Relaxed point defects in ZrTiN4Zn2 (P1)

Each is one defect in a periodic cell, named by the atoms that it adds and removes. Nearby atoms may have rearranged, and its site needn't be the most stable one. Unless it was free, the lattice is the bulk crystal's, which may come from another functional.

Zn in place of one N atom (N31Ti8Zn17Zr8, charge +1), loosely relaxed in r2SCAN:
64
Lattice="-5.4762 -6.3148 5.2113 5.4861 6.3533 5.2684 -5.5583 6.3775 -5.2217" pbc="T T T"
Zr -5.534 6.394 -5.19
Zn -3.661 3.188 -2.326
Zn -6.573 4.783 -2.279
Zn -3.955 6.366 -2.268
N -1.972 6.258 -1.363
N -1.87 3.088 -1.294
N -7.421 3.166 -1.307
N -4.673 4.743 -1.282
N -1.924 9.565 -1.236
Ti -8.405 1.801 -0.143
Zr -5.548 3.22 0.024
Ti -2.806 4.88 0.028
Ti -2.782 8.06 0.032
Ti -2.733 1.679 0.057
Zr -0.041 3.223 0.051
Zr -0.019 9.571 0.121
N -3.591 0.021 0.918
N -3.614 3.177 0.946
N -3.642 6.393 0.937
N -9.07 0.117 0.976
N -1.011 1.605 1.013
N -6.596 4.786 1.019
N -1.065 4.813 0.958
N -1.077 7.954 0.985
N -1.063 11.167 1.069
Zn -7.226 0.346 1.804
Zn -6.168 2.163 2.727
Zn -3.636 -3.09 2.848
Zn -6.396 -1.801 2.892
Zn -3.634 0.051 2.862
Zn -1.017 1.6 2.935
Zn 1.869 3.181 2.899
Zn -3.635 3.254 2.885
Zn -0.971 4.757 2.855
Zn -6.465 4.858 2.937
Zn -3.69 6.406 2.867
Zn 1.925 6.378 2.876
Zn -1.039 7.945 2.921
N -4.587 -1.539 3.865
N -1.868 0 3.936
N 0.883 1.631 3.934
N -4.555 1.685 3.941
N 0.906 4.794 3.86
N -1.909 6.296 3.899
N 0.904 7.968 3.911
N -1.876 3.217 3.959
N -4.581 4.837 3.957
N 3.668 6.317 3.975
Zr 0.11 6.349 5.047
Zr -5.55 0.073 5.103
Ti -2.738 4.884 5.107
Ti -2.77 -1.467 5.293
Zr -0.049 0.022 5.283
Ti -2.787 1.708 5.319
Zr -0.018 3.212 5.25
Ti 2.809 4.82 5.319
N -3.569 -3.136 6.164
N -3.633 0.065 6.159
N -1.019 1.645 6.249
N -3.583 3.242 6.21
N 1.916 3.197 6.182
N -1.014 4.904 6.249
Zn -0.939 1.58 8.165
N 0.972 1.626 9.139

Zn in place of one N atom (N31Ti8Zn17Zr8, charge +3), loosely relaxed in r2SCAN:
64
Lattice="-5.4762 -6.3148 5.2113 5.4861 6.3533 5.2684 -5.5583 6.3775 -5.2217" pbc="T T T"
Zn -3.66 3.19 -2.317
Zn -6.545 4.785 -2.283
Zn -4.068 6.4 -2.283
N -7.398 3.162 -1.287
N -4.604 4.781 -1.258
N -1.89 3.144 -1.238
N -1.93 9.575 -1.224
Zr -10.97 0.081 0.008
Ti -8.315 1.81 -0.022
Zr -5.55 3.198 -0.015
Ti -2.686 1.582 0.088
Zr -0.011 3.222 0.103
Ti -2.846 4.668 0.105
Zr -5.527 6.416 0.124
Ti -2.844 8.153 0.115
Zr -0.035 9.579 0.13
N -1.062 4.825 0.945
N -3.564 6.389 0.9
N -9.089 0.047 0.999
N -3.592 0.023 0.956
N -6.528 1.607 1.014
N -1.014 1.587 1.041
N -3.622 3.184 0.997
N -6.573 4.808 1.035
N -1.078 7.937 0.953
N -1.07 11.17 1.068
Zn -7.351 0.057 2.083
Zn -3.629 -3.133 2.913
Zn -6.282 -1.879 2.902
Zn -3.633 0.042 2.901
Zn -6.286 2.001 2.919
Zn -3.663 3.227 2.939
Zn 1.862 3.211 2.93
Zn -0.985 4.778 2.866
Zn -3.66 6.408 2.865
Zn 1.866 6.385 2.925
Zn -1.04 7.924 2.881
Zn -1.028 1.573 2.967
Zn -6.501 4.864 2.96
N -4.522 -4.721 3.93
N -4.566 -1.547 3.917
N -4.574 1.656 3.933
N -4.596 4.834 3.95
N 0.901 4.793 3.905
N -1.899 6.315 3.938
N 0.861 7.976 3.912
N -1.851 -0.043 3.978
N 0.912 1.633 3.972
N -1.887 3.184 3.974
N 3.625 6.361 4.018
Zr 0.032 6.397 5.115
Zr -5.403 0.071 5.231
Zr -0.024 3.251 5.239
Ti -2.757 4.865 5.167
Ti -2.677 -1.445 5.287
Ti 2.799 4.864 5.342
Ti -2.728 1.746 5.35
N -3.552 -3.157 6.198
N -3.594 0.057 6.201
N -3.586 3.244 6.221
N 1.903 3.222 6.242
N -1.018 1.649 6.274
N -1.042 4.844 6.268
Zn -0.947 1.607 8.197

Zn in place of one N atom (N31Ti8Zn17Zr8, charge +5), loosely relaxed in r2SCAN:
64
Lattice="-5.4762 -6.3148 5.2113 5.4861 6.3533 5.2684 -5.5583 6.3775 -5.2217" pbc="T T T"
Zn -3.655 3.203 -2.352
Zn -4.206 6.407 -2.37
Zn -6.571 4.815 -2.302
N -7.412 3.201 -1.291
N -4.571 4.795 -1.277
N -1.903 3.197 -1.249
N -1.936 9.548 -1.233
Ti -8.363 1.847 -0.09
Zr -5.54 3.194 -0.071
Zr -10.984 0.087 -0.02
Ti -2.689 1.551 0.086
Zr -0.034 3.236 0.103
Ti -2.86 4.62 0.124
Zr -5.501 6.416 0.132
Ti -2.859 8.179 0.146
Zr -0.052 9.549 0.135
N -3.593 0.024 0.939
N -1.075 4.836 0.926
N -3.541 6.396 0.871
N -1.086 7.928 0.947
N -9.122 0.064 0.996
N -6.527 1.608 1.001
N -1.02 1.586 1.028
N -3.642 3.168 0.999
N -6.553 4.797 1.034
N -1.072 11.172 1.052
Zn -7.373 0.042 1.787
Zn -6.224 -2.003 2.796
Zn -6.244 2.121 2.823
Zn -0.983 4.799 2.834
Zn -3.631 6.431 2.832
Zn -3.639 -3.09 2.908
Zn -3.66 0.041 2.887
Zn -1.05 1.567 2.949
Zn -3.678 3.174 2.922
Zn 1.868 3.209 2.902
Zn 1.878 6.394 2.92
Zn -1.05 7.926 2.865
Zn -6.514 4.877 2.956
N -4.512 -4.714 3.915
N -4.629 -1.514 3.895
N -4.635 1.63 3.908
N -4.573 4.831 3.944
N 0.896 4.791 3.876
N -1.897 6.322 3.911
N 0.858 7.989 3.885
N -1.86 -0.022 3.984
N 0.938 1.63 3.958
N -1.903 3.195 3.962
N 3.628 6.372 4.012
Ti -2.809 4.763 5.035
Zr 0.042 6.389 5.046
Zr -0.012 3.251 5.191
Ti -2.631 -1.467 5.288
Zr -5.347 0.073 5.274
Ti 2.805 4.87 5.344
Ti -2.694 1.713 5.358
N -3.557 -3.139 6.168
N -3.563 0.057 6.212
N -3.579 3.241 6.183
N 1.888 3.24 6.246
N -1.027 4.845 6.248
N -1.002 1.66 6.271
Zn -0.956 1.608 8.19

Zn in place of one N atom (N31Ti8Zn17Zr8, charge -1), loosely relaxed in r2SCAN:
64
Lattice="-5.4762 -6.3148 5.2113 5.4861 6.3533 5.2684 -5.5583 6.3775 -5.2217" pbc="T T T"
Zn -4.226 6.436 -2.424
Zn -3.649 3.245 -2.315
Zn -6.61 4.731 -2.31
Zn -2.012 6.331 -1.771
N -4.722 4.784 -1.358
N -1.864 3.031 -1.287
N -7.395 3.086 -1.328
N -1.904 9.628 -1.251
Zr -5.445 0.053 -0.012
Ti -2.697 1.722 0.014
Zr -5.511 3.25 -0.043
Ti -8.189 1.745 0.057
Ti -2.778 4.784 0.125
Ti -2.77 8.06 0.077
N -3.579 0.011 0.941
N -9.106 0.05 0.96
N -6.517 1.646 0.985
N -0.995 1.601 1.004
N -3.638 3.152 0.973
N -6.555 4.817 0.98
N -1.023 4.811 0.967
N -3.618 6.395 0.955
N -1.047 7.935 0.952
N -1.048 11.171 1.045
Zn -3.595 -3.216 2.869
Zn -6.238 -1.825 2.892
Zn -3.639 0.054 2.871
Zn -1.114 1.62 2.927
Zn -6.275 1.879 2.893
Zn 1.886 3.194 2.928
Zn -3.641 3.313 2.909
Zn -0.977 4.793 2.904
Zn -6.525 4.854 2.896
Zn -3.668 6.406 2.911
Zn 1.844 6.377 2.929
Zn -0.989 7.898 2.894
N -4.44 -1.607 3.911
N -1.87 -0.043 3.934
N 0.783 1.648 3.875
N -4.465 1.712 3.938
N -4.632 4.84 3.906
N 0.898 4.806 3.897
N 0.887 7.966 3.913
N -1.897 3.226 3.954
N -1.899 6.333 3.974
N 3.621 6.32 3.963
Ti -2.742 -1.411 5.244
Zr -5.446 0.063 5.157
Zr 0.026 3.217 5.206
Zr -5.515 6.441 5.197
Zr -5.424 -3.126 5.277
Zr 0.002 0.048 5.286
Ti -2.782 1.757 5.309
Zr -5.506 3.3 5.251
Ti 2.788 4.839 5.332
Ti -2.689 4.91 5.32
N -3.544 -3.157 6.198
N -3.576 0.068 6.189
N -1.005 1.643 6.221
N -3.603 3.248 6.228
N 1.9 3.255 6.195
N -1.017 4.811 6.256
Zn -0.964 1.546 8.132
N 0.915 1.624 9.144

Zn in place of one N atom (N31Ti8Zn17Zr8, charge -3), loosely relaxed in r2SCAN:
64
Lattice="-5.4762 -6.3148 5.2113 5.4861 6.3533 5.2684 -5.5583 6.3775 -5.2217" pbc="T T T"
Zn -4.13 6.397 -2.419
Zn -3.68 3.207 -2.323
Zn -6.619 4.756 -2.302
Zn -1.959 6.391 -1.767
N -4.75 4.765 -1.367
N -1.892 3.048 -1.289
N -7.392 3.11 -1.314
N -1.93 9.667 -1.253
Zr -5.438 0.05 -0.007
Zr -5.509 3.263 -0.006
Ti -2.742 4.852 -0.008
Ti -2.724 7.974 0.018
Ti -8.204 1.699 0.061
Ti -2.708 1.716 0.064
N -3.582 0.019 0.943
N -9.12 0.051 0.92
N -6.514 1.642 0.997
N -0.999 1.595 1.007
N -3.632 3.158 0.981
N -6.559 4.82 0.991
N -1.011 4.764 0.981
N -3.656 6.391 0.954
N -1.017 7.986 0.994
N -1.052 11.16 1.049
Zn -3.589 -3.215 2.883
Zn -6.298 -1.81 2.885
Zn -3.653 0.039 2.868
Zn -1.101 1.657 2.926
Zn -6.257 1.932 2.9
Zn 1.857 3.185 2.929
Zn -3.62 3.326 2.903
Zn -0.947 4.823 2.899
Zn -6.526 4.878 2.906
Zn -3.671 6.41 2.898
Zn -0.977 7.94 2.921
Zn 1.872 6.373 2.962
N -4.444 -1.607 3.907
N -1.893 -0.001 3.948
N 0.767 1.646 3.856
N -4.439 1.708 3.932
N -1.877 3.287 3.938
N -4.633 4.835 3.897
N 0.906 4.804 3.914
N 0.884 7.962 3.931
N 3.638 6.348 3.959
N -1.895 6.366 3.958
Zr -5.515 0.062 5.146
Zr 0.019 3.203 5.223
Zr -5.516 6.438 5.193
Zr -5.434 -3.107 5.266
Ti -2.771 -1.438 5.261
Zr 0.01 0.048 5.26
Ti -2.806 1.644 5.29
Zr -5.477 3.283 5.283
Ti 2.789 4.752 5.338
Ti -2.68 4.855 5.268
N -3.557 -3.158 6.203
N -3.58 0.052 6.234
N -1.005 1.627 6.221
N -3.596 3.231 6.223
N 1.889 3.247 6.222
N -1.017 4.796 6.239
Zn -0.975 1.574 8.134
N 0.914 1.622 9.138

Zn in place of one N atom (N31Ti8Zn17Zr8, charge +2, atomic moments summing to 0.8 μB), loosely relaxed in r2SCAN:
64
Lattice="-5.4762 -6.3148 5.2113 5.4861 6.3533 5.2684 -5.5583 6.3775 -5.2217" pbc="T T T"
Zr -5.538 6.387 -5.189
Zn -3.637 3.174 -2.338
Zn -6.596 4.8 -2.295
Zn -3.97 6.382 -2.273
N -1.976 6.24 -1.354
N -7.407 3.148 -1.304
N -1.873 3.08 -1.279
N -4.673 4.756 -1.303
N -1.913 9.553 -1.258
Ti -8.427 1.792 -0.16
Zr -5.502 3.279 -0.075
Ti -2.786 4.901 0.036
Ti -2.786 8.066 0.038
Ti -2.729 1.684 0.086
Zr -0.041 3.223 0.071
Zr -0.028 9.567 0.093
N -3.589 0.018 0.919
N -3.64 6.396 0.942
N -9.074 0.104 0.974
N -1.017 1.602 1.024
N -3.634 3.185 0.952
N -6.569 4.77 1.012
N -1.065 4.821 0.967
N -1.075 7.954 0.97
N -1.065 11.162 1.059
Zn -7.24 0.307 1.817
Zn -6.191 2.121 2.71
Zn -3.632 -3.08 2.847
Zn -6.382 -1.818 2.9
Zn -3.639 0.052 2.864
Zn -1.02 1.601 2.946
Zn 1.874 3.174 2.9
Zn -3.626 3.257 2.89
Zn -0.987 4.766 2.865
Zn -6.47 4.866 2.929
Zn -3.68 6.395 2.874
Zn 1.93 6.383 2.873
Zn -1.038 7.939 2.894
N -4.577 -1.545 3.875
N -1.869 -0.007 3.949
N 0.879 1.634 3.94
N -4.565 1.684 3.918
N -4.581 4.84 3.949
N 0.908 4.798 3.874
N -1.901 6.326 3.927
N 0.887 7.97 3.909
N -1.876 3.221 3.965
N 3.664 6.316 3.978
Zr 0.113 6.335 5.034
Zr -5.542 0.074 5.101
Ti -2.749 4.869 5.142
Ti -2.768 -1.465 5.299
Zr -0.049 0.043 5.3
Ti -2.78 1.713 5.319
Zr -0.014 3.216 5.256
Ti 2.811 4.831 5.318
N -3.57 -3.14 6.164
N -3.63 0.065 6.157
N -3.587 3.244 6.203
N 1.921 3.198 6.181
N -1.027 1.651 6.256
N -1.017 4.897 6.256
Zn -0.948 1.58 8.175
N 0.974 1.631 9.159

Zn in place of one N atom (N31Ti8Zn17Zr8, charge +4, atomic moments summing to 0.6 μB), loosely relaxed in r2SCAN:
64
Lattice="-5.4762 -6.3148 5.2113 5.4861 6.3533 5.2684 -5.5583 6.3775 -5.2217" pbc="T T T"
Zn -3.66 3.196 -2.346
Zn -6.563 4.805 -2.305
Zn -4.144 6.403 -2.347
N -7.408 3.188 -1.298
N -1.898 3.17 -1.257
N -4.592 4.789 -1.281
N -1.932 9.563 -1.242
Ti -8.342 1.823 -0.058
Zr -5.548 3.194 -0.058
Zr -10.973 0.083 -0.012
Ti -2.69 1.563 0.075
Zr -0.026 3.231 0.091
Ti -2.855 4.645 0.098
Zr -5.515 6.417 0.114
Ti -2.853 8.165 0.118
Zr -0.045 9.567 0.12
N -3.595 0.023 0.934
N -1.072 4.831 0.922
N -3.557 6.394 0.876
N -1.082 7.934 0.937
N -9.1 0.063 0.982
N -6.528 1.602 0.996
N -1.019 1.587 1.023
N -3.633 3.18 0.985
N -6.566 4.803 1.022
N -1.074 11.171 1.048
Zn -7.364 0.047 1.95
Zn -6.254 -1.946 2.832
Zn -0.982 4.792 2.835
Zn -3.641 6.428 2.839
Zn -3.637 -3.112 2.9
Zn -3.648 0.041 2.88
Zn -1.04 1.576 2.947
Zn -6.264 2.064 2.854
Zn -3.668 3.205 2.917
Zn 1.864 3.21 2.905
Zn -6.507 4.872 2.947
Zn 1.867 6.39 2.911
Zn -1.047 7.929 2.861
N -4.517 -4.717 3.913
N -4.6 -1.531 3.89
N -4.603 1.647 3.906
N -4.58 4.835 3.937
N 0.897 4.791 3.88
N -1.895 6.322 3.911
N 0.856 7.984 3.888
N -1.86 -0.026 3.97
N 0.922 1.632 3.952
N -1.896 3.199 3.96
N 3.624 6.368 4.003
Ti -2.784 4.802 5.086
Zr 0.028 6.392 5.069
Zr -5.38 0.069 5.231
Zr -0.018 3.253 5.206
Ti -2.655 -1.461 5.275
Ti -2.711 1.721 5.346
Ti 2.799 4.868 5.33
N -3.557 -3.146 6.172
N -3.588 0.058 6.193
N -3.583 3.243 6.19
N 1.895 3.23 6.233
N -1.037 4.848 6.246
N -1.012 1.654 6.261
Zn -0.952 1.607 8.183

Zn in place of one Zr atom (N32Ti8Zn17Zr7, charge -2), loosely relaxed in r2SCAN:
64
Lattice="-5.4762 -6.3148 5.2113 5.4861 6.3533 5.2684 -5.5583 6.3775 -5.2217" pbc="T T T"
Zn -3.662 3.179 -2.343
Zn -6.524 4.754 -2.337
Zn -3.664 6.38 -2.306
N -1.874 3.091 -1.324
N -7.403 3.165 -1.316
N -4.623 4.803 -1.337
N -1.884 6.297 -1.303
N -1.925 9.513 -1.293
Ti -8.297 1.744 0.033
Ti -2.671 1.691 0.047
Zr -5.52 3.232 -0.039
Zr -5.513 6.435 -0.001
Ti -2.737 4.897 0.091
Ti -2.752 8.134 0.083
Zn 0.043 0.073 0.413
N -3.597 0.034 0.928
N -3.603 3.205 0.914
N -9.079 0.08 0.962
N -6.544 1.642 0.96
N -1.05 1.641 1.014
N -6.55 4.827 0.993
N -1.023 4.786 0.97
N -3.621 6.393 0.975
N -1.044 8 0.985
N -1.067 11.177 1.017
Zn -3.621 -3.12 2.856
Zn -6.493 -1.593 2.871
Zn -3.653 0.036 2.878
Zn -6.496 1.634 2.888
Zn -0.972 1.559 2.923
Zn -3.651 3.193 2.862
Zn 1.844 3.214 2.903
Zn -1.041 4.735 2.898
Zn -6.438 4.9 2.939
Zn 1.768 6.372 2.886
Zn -1.059 7.94 2.908
Zn -3.787 6.418 2.957
N -4.558 4.754 3.834
N -4.588 -1.54 3.877
N -1.861 -0.065 3.92
N -4.597 1.635 3.87
N 0.926 1.604 3.9
N -1.87 3.094 3.929
N 0.835 4.785 3.88
N -1.922 6.317 3.934
N 3.515 6.294 3.902
N 0.823 7.975 3.882
Zr -5.451 -3.193 5.135
Zr -5.495 0.102 5.188
Zr 0.011 3.245 5.236
Zr -5.491 3.356 5.18
Ti 2.861 4.969 5.249
Zr -0.012 6.423 5.22
Ti -2.701 -1.422 5.272
Ti -2.724 1.781 5.283
Ti -2.79 5.01 5.27
N -3.577 -3.144 6.165
N -3.588 0.048 6.159
N -1.018 1.63 6.234
N -3.614 3.247 6.186
N 1.911 3.207 6.185
N -1.038 4.824 6.212
Zn -0.918 1.484 8.189
N 0.958 1.661 9.116

Zn in place of one Ti atom (N32Ti7Zn17Zr8, charge -2), loosely relaxed in r2SCAN:
64
Lattice="-5.4762 -6.3148 5.2113 5.4861 6.3533 5.2684 -5.5583 6.3775 -5.2217" pbc="T T T"
Zn -3.709 3.217 -2.352
Zn -6.515 4.845 -2.376
Zn -3.679 6.374 -2.296
N -7.354 3.302 -1.381
N -1.926 3.116 -1.327
N -4.594 4.821 -1.313
N -1.887 6.302 -1.291
N -1.904 9.464 -1.28
Zr -5.616 3.219 -0.076
Zr -5.529 0.099 -0.038
Ti -2.742 1.783 0.033
Ti -2.781 4.908 0.069
Ti -2.769 8.113 0.083
Zn -8.276 1.685 0.528
N -3.588 0.038 0.931
N -1.012 1.618 0.947
N -3.609 3.228 0.938
N -9.163 -0.055 0.982
N -6.555 4.828 0.98
N -1.031 4.776 0.955
N -3.633 6.398 0.965
N -1.061 7.979 1.027
N -1.063 11.181 0.972
N -6.369 1.637 1.054
Zn -3.582 -3.193 2.903
Zn -6.501 -1.582 2.887
Zn -3.633 0.029 2.884
Zn -6.443 1.594 2.945
Zn -0.976 1.607 2.872
Zn -3.668 3.224 2.885
Zn 1.858 3.224 2.943
Zn -0.98 4.736 2.878
Zn -6.516 4.769 2.9
Zn 1.801 6.387 2.901
Zn -3.663 6.453 2.93
Zn -1.148 7.957 2.974
N -4.59 -1.536 3.871
N -1.841 0.024 3.894
N -4.573 1.638 3.908
N 0.933 1.619 3.899
N -1.873 3.147 3.921
N -4.625 4.812 3.885
N 0.923 4.789 3.925
N -1.864 6.238 3.891
N 3.597 6.264 3.92
N 0.86 7.977 3.898
Zr -5.424 -3.128 5.154
Zr 0.006 0.049 5.186
Zr -5.499 0.079 5.225
Zr 0.013 3.24 5.227
Zr -5.504 3.26 5.235
Zr -5.497 6.469 5.182
Ti -2.728 -1.505 5.299
Ti -2.735 1.722 5.264
Ti -2.73 4.927 5.274
Ti 2.768 4.95 5.28
N -3.632 -2.984 6.226
N -3.583 0.061 6.164
N -1.022 1.631 6.194
N -3.6 3.22 6.18
N 1.911 3.201 6.201
N -1.032 4.808 6.229
Zn -1.025 1.589 8.114
N 0.816 1.626 9.036

Zr in place of one N atom (N31Ti8Zn16Zr9, charge +1, atomic moments summing to 1.6 μB), loosely relaxed in r2SCAN:
64
Lattice="-5.4762 -6.3148 5.2113 5.4861 6.3533 5.2684 -5.5583 6.3775 -5.2217" pbc="T T T"
Zn -4.645 6.421 -2.479
Zn -3.654 3.21 -2.316
Zn -6.659 4.779 -2.314
N -1.872 3.078 -1.257
N -7.368 3.188 -1.34
N -4.566 4.811 -1.309
N -1.923 9.616 -1.238
Ti -8.284 1.688 -0.08
Ti -2.693 1.638 0.049
Zr -5.575 3.189 -0.035
Zr 0.035 3.179 0.148
Ti -2.812 4.726 0.056
Ti -2.819 8.125 0.053
Zr -0.015 9.603 0.155
N -3.569 0.021 0.945
N -3.562 6.391 0.892
N -9.228 0.071 1.015
N -0.997 1.571 1.021
N -3.607 3.184 0.951
N -6.554 4.797 0.996
N -1.037 4.806 0.952
N -1.058 7.949 0.952
N -1.056 11.19 1.048
N -6.49 1.573 1.114
Zr -7.52 0.041 2.154
Zn -3.63 6.407 2.84
Zn -3.588 -3.177 2.866
Zn -3.614 0.05 2.881
Zn -1.125 1.656 2.933
Zn 1.858 3.207 2.919
Zn -3.639 3.278 2.89
Zn -0.981 4.827 2.874
Zn -6.527 4.861 2.907
Zn 1.854 6.391 2.892
Zn -1.001 7.955 2.877
Zn -6.139 -2.015 2.962
Zn -6.16 2.123 2.952
N -4.467 -1.572 3.927
N 0.934 1.63 3.934
N -4.499 1.673 3.934
N -1.871 3.227 3.935
N -4.61 4.816 3.878
N 0.903 4.807 3.894
N -1.893 6.383 3.946
N 0.887 7.972 3.903
N -1.832 0.01 3.953
N 3.609 6.345 3.952
Zr -5.494 6.425 5.123
Zr 0.068 6.401 5.14
Zr -5.466 0.062 5.187
Zr -0.043 3.274 5.235
Ti -2.767 4.816 5.167
Ti -2.74 -1.5 5.28
Zr 0.023 0.041 5.338
Ti -2.756 1.688 5.305
Ti 2.797 4.857 5.304
N -3.535 -3.139 6.196
N -3.599 0.049 6.174
N -1.017 1.644 6.236
N -3.589 3.225 6.231
N 1.915 3.227 6.192
N -0.99 4.868 6.384
Zn -0.962 1.594 8.145
N 0.944 1.641 9.115

Zr in place of one N atom (N31Ti8Zn16Zr9, charge +3), loosely relaxed in r2SCAN:
64
Lattice="-5.4762 -6.3148 5.2113 5.4861 6.3533 5.2684 -5.5583 6.3775 -5.2217" pbc="T T T"
Zr -5.538 6.372 -5.201
Zn -6.53 4.721 -2.368
Zn -3.663 3.142 -2.349
Zn -4.075 6.241 -2.315
N -7.432 3.149 -1.378
N -1.992 6.301 -1.375
N -1.958 9.389 -1.442
N -1.897 3.111 -1.256
N -4.65 4.713 -1.288
Ti -8.368 1.707 -0.434
Zr -5.54 3.235 -0.102
Ti -2.655 1.704 0.043
Ti -2.782 4.845 0.048
Zr 0.023 3.214 0.069
Ti -2.83 8.037 0.089
N -3.631 6.371 0.934
N -1.073 7.958 0.922
N -3.626 0.068 1.016
N -9.041 0.171 1.033
N -1.023 1.599 1.02
N -3.653 3.153 1.016
N -6.577 4.745 1.024
N -1.054 4.805 0.97
N -1.093 11.126 0.982
Zn -4.811 1.585 2.04
Zr -7.488 1.511 2.321
Zn -3.715 -3.11 2.803
Zn -0.976 7.962 2.822
Zn -6.511 -1.622 2.918
Zn -3.451 -0.271 2.937
Zn 1.634 3.328 2.915
Zn -6.59 4.809 2.937
Zn -1.012 4.804 2.892
Zn -3.741 6.352 2.854
Zn 1.832 6.413 2.901
Zn -1.038 1.585 2.956
Zn -3.504 3.512 2.953
N -4.609 -1.595 3.905
N 0.874 1.599 3.935
N 0.866 4.842 3.935
N -4.669 4.866 3.915
N -1.963 6.365 3.939
N 0.823 7.968 3.901
N -1.797 -0.112 3.967
N -4.407 1.642 3.977
N -1.845 3.207 3.983
N 3.575 6.319 4.01
Zr -5.503 0.076 5.13
Zr -5.568 3.238 5.117
Zr -0.056 6.405 5.125
Zr -0.053 0.047 5.307
Ti -2.819 1.75 5.318
Zr -0.047 3.22 5.278
Ti 2.704 4.956 5.345
Ti -2.712 -1.497 5.353
Ti -2.748 4.921 5.406
N -3.491 -3.284 6.202
N -3.618 0.02 6.178
N 1.91 3.211 6.154
N -3.657 3.267 6.194
N -1.037 1.635 6.257
N -1.054 4.883 6.272
Zn -0.997 1.586 8.172
N 0.895 1.614 9.112

Zr in place of one N atom (N31Ti8Zn16Zr9, charge +5), loosely relaxed in r2SCAN:
64
Lattice="-5.4762 -6.3148 5.2113 5.4861 6.3533 5.2684 -5.5583 6.3775 -5.2217" pbc="T T T"
Zr -3.239 5.041 -2.827
Zn -6.54 4.844 -2.276
N -1.901 3.454 -1.39
N -4.593 4.817 -1.274
N -4.568 1.541 -1.222
N -7.357 3.231 -1.225
N -1.864 9.553 -1.198
Ti -8.139 1.694 0.014
Zr -5.482 3.233 0.035
Zr -5.402 6.436 -0.032
Zr -5.501 0.033 0.069
Ti -2.733 1.482 0.149
Ti -2.802 8.141 0.139
Zr 0 9.543 0.094
Ti -2.744 4.652 0.2
Zr 0.097 6.398 0.156
N -3.503 6.403 0.886
N -3.553 0.019 1.042
N -9.133 0.148 0.966
N -0.898 1.583 1.022
N -6.534 1.658 1.035
N -3.55 3.133 1.016
N -6.501 4.832 1.008
N -0.997 4.77 0.982
N -1.019 7.964 1.033
N -1.027 11.191 1.069
Zn 1.075 1.375 2.158
Zn -3.636 6.5 2.822
Zn 2.036 8.815 2.816
Zn -3.556 -3.134 2.934
Zn -6.099 -1.332 2.912
Zn -1.324 1.734 2.874
Zn -3.789 3.172 2.92
Zn -6.459 4.768 2.916
Zn -0.856 4.842 2.879
Zn -3.634 0.06 2.976
Zn -6.571 1.436 3.003
Zn 1.992 3.471 3.019
Zn 1.874 6.238 3.006
Zn -0.968 7.985 2.952
N -1.891 3.299 3.94
N -4.542 4.831 3.895
N -4.446 -1.53 3.973
N -1.836 0.11 3.99
N -4.552 1.64 4.022
N 0.989 1.735 4.031
N 0.868 4.819 4
N -1.887 6.414 3.977
N 3.635 6.383 4.011
Ti -2.688 4.788 4.889
Zr -5.476 -3.091 5.127
Zr -5.508 6.42 5.105
Ti -2.633 1.469 5.254
Zr 0.004 3.255 5.331
Ti -2.663 -1.613 5.39
Ti 2.863 4.796 5.412
N -1.001 1.613 6.234
N -3.579 -3.176 6.265
N -3.516 0.044 6.281
N 1.936 3.237 6.276
N -1.146 4.831 6.288
N -3.62 3.451 6.358
Zn -0.892 1.644 8.129
N 0.925 1.651 9.1

Zr in place of one N atom (N31Ti8Zn16Zr9, charge +7), loosely relaxed in r2SCAN:
64
Lattice="-5.4762 -6.3148 5.2113 5.4861 6.3533 5.2684 -5.5583 6.3775 -5.2217" pbc="T T T"
Zn -3.627 3.211 -2.354
Zn -4.578 6.418 -2.445
Zn -6.679 4.812 -2.318
N -7.402 3.198 -1.29
N -4.539 4.806 -1.279
N -1.89 3.189 -1.248
N -1.922 9.52 -1.24
Ti -8.379 1.837 -0.145
Zr -5.522 3.211 -0.134
Ti -2.704 1.566 0.104
Zr -0.032 3.233 0.134
Ti -2.849 4.631 0.142
Zr -5.505 6.423 0.174
Ti -2.846 8.184 0.162
Zr -0.05 9.554 0.17
N -3.596 0.026 0.945
N -1.068 4.839 0.93
N -3.53 6.4 0.864
N -9.084 0.078 1.032
N -1.01 1.566 1.03
N -3.655 3.165 0.995
N -6.529 4.762 1.04
N -1.079 7.927 0.951
N -6.562 1.53 1.063
N -1.06 11.191 1.053
Zr -7.42 0.03 2.118
Zn -6.074 -2.254 2.736
Zn -6.092 2.326 2.775
Zn -0.97 4.84 2.828
Zn -3.61 6.425 2.817
Zn -3.605 -3.102 2.899
Zn -3.672 0.039 2.897
Zn -1.157 1.587 2.94
Zn -3.641 3.185 2.914
Zn 1.896 3.206 2.889
Zn 1.886 6.395 2.921
Zn -1.044 7.92 2.858
Zn -6.543 4.89 2.956
N -4.493 -4.718 3.92
N -4.635 -1.515 3.89
N -4.616 1.632 3.914
N -4.558 4.829 3.949
N 0.915 4.802 3.891
N -1.894 6.338 3.914
N 0.87 7.988 3.897
N -1.85 -0.018 4.005
N 0.934 1.639 3.955
N -1.895 3.226 3.961
N 3.633 6.36 4.01
Ti -2.826 4.741 4.99
Zr 0.039 6.395 5.024
Zr 0.009 3.23 5.121
Ti -2.626 -1.489 5.313
Zr -5.332 0.07 5.29
Ti -2.691 1.712 5.378
Ti 2.777 4.879 5.365
N -3.542 -3.149 6.157
N -3.539 0.058 6.219
N -3.564 3.255 6.182
N 1.876 3.253 6.242
N -0.981 1.699 6.28
N -1.071 4.924 6.313
Zn -0.981 1.557 8.187
Zr 0.024 0.057 10.414
